Relaxed structures: P4/nmm BiOF(001) on P63/mmc GaSe(0001)

5 cells of BiOF(001) on 6 of GaSe(0001), with [100] along [11-20]; the film is strained by +4.7% and +0.8% in the plane and −2.8% along its normal. The learned potential PET-MAD placed the film on the substrate, for up to three pairs of terminations. DFT then relaxed up to 6 Å on each side of the interface, with the rest of the substrate held and the rest of the film rigid, and the same atoms of each slab alone.

The interface (30 Bi, 30 F, 36 Ga, 30 O and 36 Se atoms), relaxed in r2SCAN+rVV10:
162
Lattice="3.7575 0 0 0 19.5245 0 0 0 53.76" pbc="T T F"
Se 3.757 2.173 6.906
Se 1.878 5.427 6.906
Se 3.757 8.681 6.906
Se 1.878 11.935 6.906
Se 3.757 15.189 6.906
Se 1.878 18.443 6.906
Ga 1.877 1.087 8.069
Ga 3.755 4.341 8.069
Ga 1.877 7.596 8.069
Ga 3.755 10.85 8.069
Ga 1.877 14.104 8.069
Ga 3.755 17.358 8.069
Ga 1.88 1.085 10.51
Ga 0.001 4.339 10.51
Ga 1.88 7.593 10.51
Ga 0.001 10.847 10.51
Ga 1.88 14.101 10.51
Ga 0.001 17.355 10.51
Se 0 2.169 11.671
Se 1.879 5.423 11.671
Se 0 8.678 11.671
Se 1.879 11.932 11.671
Se 0 15.186 11.671
Se 1.879 18.44 11.671
Se 1.879 1.085 14.931
Se 0 4.339 14.931
Se 1.879 7.593 14.931
Se 0 10.847 14.931
Se 1.879 14.101 14.931
Se 0 17.355 14.931
Ga 0 2.169 16.09
Ga 1.879 5.423 16.09
Ga 0 8.678 16.09
Ga 1.879 11.932 16.09
Ga 0 15.186 16.09
Ga 1.879 18.44 16.09
Ga 0 2.169 18.524
Ga 1.879 5.423 18.524
Ga 0 8.678 18.524
Ga 1.879 11.932 18.524
Ga 0 15.186 18.524
Ga 1.879 18.44 18.524
Se 1.879 1.085 19.683
Se 0 4.339 19.683
Se 1.879 7.593 19.683
Se 0 10.847 19.683
Se 1.879 14.101 19.683
Se 0 17.355 19.683
Se 0 2.169 22.943
Se 1.879 5.423 22.943
Se 0 8.678 22.943
Se 1.879 11.932 22.943
Se 0 15.186 22.943
Se 1.879 18.44 22.943
Ga 1.878 1.085 24.099
Ga 0 4.338 24.104
Ga 1.878 7.597 24.115
Ga 0.001 10.849 24.101
Ga 1.878 14.107 24.096
Ga 0.002 17.351 24.086
Ga 1.878 1.069 26.532
Ga 3.757 4.334 26.546
Ga 0.007 10.862 26.532
Ga 1.878 14.119 26.517
Ga 0.006 17.338 26.503
Ga 1.88 7.6 26.562
Se 3.753 2.15 27.688
Se 1.88 5.419 27.711
Se 0 8.694 27.713
Se 1.888 11.961 27.671
Se 3.754 15.186 27.681
Se 1.889 18.414 27.66
F 1.699 3.22 30.441
F 1.747 14.997 30.443
F 1.734 7.321 30.5
F 1.702 11.038 30.537
F 1.641 19.125 30.628
Bi 3.626 1.911 31.327
Bi 3.586 5.871 31.308
Bi 3.583 13.66 31.293
Bi 3.593 9.706 31.366
Bi 3.622 17.591 31.36
O 3.595 3.725 32.533
O 3.597 15.433 32.523
O 1.717 5.655 32.573
O 3.596 7.599 32.586
O 3.591 11.515 32.58
O 1.721 13.469 32.595
O 1.712 17.368 32.617
O 3.581 19.32 32.63
O 1.71 1.77 32.671
O 1.712 9.555 32.697
Bi 1.72 3.849 33.826
Bi 1.712 11.661 33.844
Bi 1.717 15.533 33.847
Bi 1.714 7.72 33.893
Bi 1.716 19.48 33.892
F 3.598 5.408 34.719
F 3.598 13.252 34.726
F 3.587 17.021 34.734
F 3.574 1.469 34.769
F 3.595 9.194 34.779
F 1.714 3.653 36.539
F 1.714 7.558 36.539
F 1.714 11.463 36.539
F 1.714 15.368 36.539
F 1.714 19.273 36.539
Bi 3.594 1.702 37.395
Bi 3.594 5.607 37.395
Bi 3.594 9.512 37.395
Bi 3.594 13.417 37.395
Bi 3.594 17.322 37.395
O 3.593 3.654 38.633
O 3.593 7.559 38.633
O 3.593 11.464 38.633
O 3.593 15.369 38.633
O 3.593 19.274 38.633
O 1.715 1.702 38.669
O 1.715 5.607 38.669
O 1.715 9.512 38.669
O 1.715 13.417 38.669
O 1.715 17.322 38.669
Bi 1.714 3.656 39.907
Bi 1.714 7.561 39.907
Bi 1.714 11.466 39.907
Bi 1.714 15.371 39.907
Bi 1.714 19.276 39.907
F 3.594 1.7 40.766
F 3.594 5.605 40.766
F 3.594 9.51 40.766
F 3.594 13.415 40.766
F 3.594 17.32 40.766
F 1.733 0.013 42.543
F 1.733 3.918 42.543
F 1.733 7.823 42.543
F 1.733 11.728 42.543
F 1.733 15.633 42.543
Bi 3.575 1.512 43.448
Bi 3.575 5.417 43.448
Bi 3.575 9.322 43.448
Bi 3.575 13.227 43.448
Bi 3.575 17.132 43.448
O 1.705 1.639 44.743
O 3.585 3.595 44.675
O 1.705 5.544 44.743
O 3.585 7.5 44.675
O 1.705 9.449 44.743
O 3.585 11.404 44.675
O 1.705 13.354 44.743
O 3.585 15.309 44.675
O 1.705 17.259 44.743
O 3.585 19.214 44.675
Bi 1.666 3.401 45.99
Bi 1.666 7.306 45.99
Bi 1.666 11.211 45.99
Bi 1.666 15.116 45.99
Bi 1.666 19.021 45.99
F 3.631 2.073 46.854
F 3.631 5.978 46.854
F 3.631 9.883 46.854
F 3.631 13.788 46.854
F 3.631 17.693 46.854

The strained slab of P4/nmm BiOF(001) alone (30 Bi, 30 F and 30 O atoms), relaxed in r2SCAN+rVV10:
90
Lattice="3.7575 0 0 0 19.5245 0 0 0 30.24" pbc="T T F"
F 1.726 7.203 6.947
F 1.726 11.107 6.948
F 1.722 18.913 6.95
F 1.721 3.295 6.953
F 1.722 15.002 6.953
Bi 3.587 1.954 7.794
Bi 3.588 5.859 7.79
Bi 3.586 9.76 7.789
Bi 3.586 13.664 7.792
Bi 3.589 17.57 7.791
O 3.595 3.715 9.03
O 3.597 7.617 9.035
O 3.591 11.518 9.033
O 3.595 15.422 9.032
O 3.597 19.329 9.032
O 1.714 1.754 9.098
O 1.718 5.664 9.095
O 1.716 9.563 9.096
O 1.715 13.464 9.096
O 1.716 17.373 9.098
Bi 1.715 3.848 10.324
Bi 1.716 7.751 10.329
Bi 1.711 11.652 10.331
Bi 1.714 15.558 10.326
Bi 1.716 19.465 10.327
F 3.6 1.451 11.215
F 3.599 5.356 11.218
F 3.601 9.26 11.211
F 3.596 13.166 11.212
F 3.599 17.07 11.213
F 1.718 3.661 13.008
F 1.718 7.566 13.008
F 1.718 11.47 13.008
F 1.718 15.375 13.008
F 1.718 19.28 13.008
Bi 3.598 1.71 13.864
Bi 3.598 5.614 13.864
Bi 3.598 9.519 13.864
Bi 3.598 13.424 13.864
Bi 3.598 17.329 13.864
O 1.719 1.71 15.139
O 3.597 3.661 15.102
O 1.719 5.615 15.139
O 3.597 7.566 15.102
O 1.719 9.52 15.139
O 3.597 11.471 15.102
O 1.719 13.424 15.139
O 3.597 15.376 15.102
O 1.719 17.329 15.139
O 3.597 19.281 15.102
Bi 1.718 3.663 16.376
Bi 1.718 7.568 16.376
Bi 1.718 11.473 16.376
Bi 1.718 15.378 16.376
Bi 1.718 19.283 16.376
F 3.598 1.707 17.235
F 3.598 5.612 17.235
F 3.598 9.517 17.235
F 3.598 13.422 17.235
F 3.598 17.327 17.235
F 1.737 0.021 19.012
F 1.737 3.926 19.012
F 1.737 7.83 19.012
F 1.737 11.735 19.012
F 1.737 15.64 19.012
Bi 3.578 1.52 19.917
Bi 3.578 5.425 19.917
Bi 3.578 9.329 19.917
Bi 3.578 13.234 19.917
Bi 3.578 17.139 19.917
O 3.589 3.602 21.144
O 3.589 7.507 21.144
O 3.589 11.412 21.144
O 3.589 15.317 21.144
O 3.589 19.221 21.144
O 1.709 1.647 21.212
O 1.709 5.552 21.212
O 1.709 9.457 21.212
O 1.709 13.361 21.212
O 1.709 17.266 21.212
Bi 1.669 3.409 22.46
Bi 1.669 7.314 22.46
Bi 1.669 11.219 22.46
Bi 1.669 15.123 22.46
Bi 1.669 19.028 22.46
F 3.635 2.081 23.323
F 3.635 5.986 23.323
F 3.635 9.89 23.323
F 3.635 13.795 23.323
F 3.635 17.7 23.323
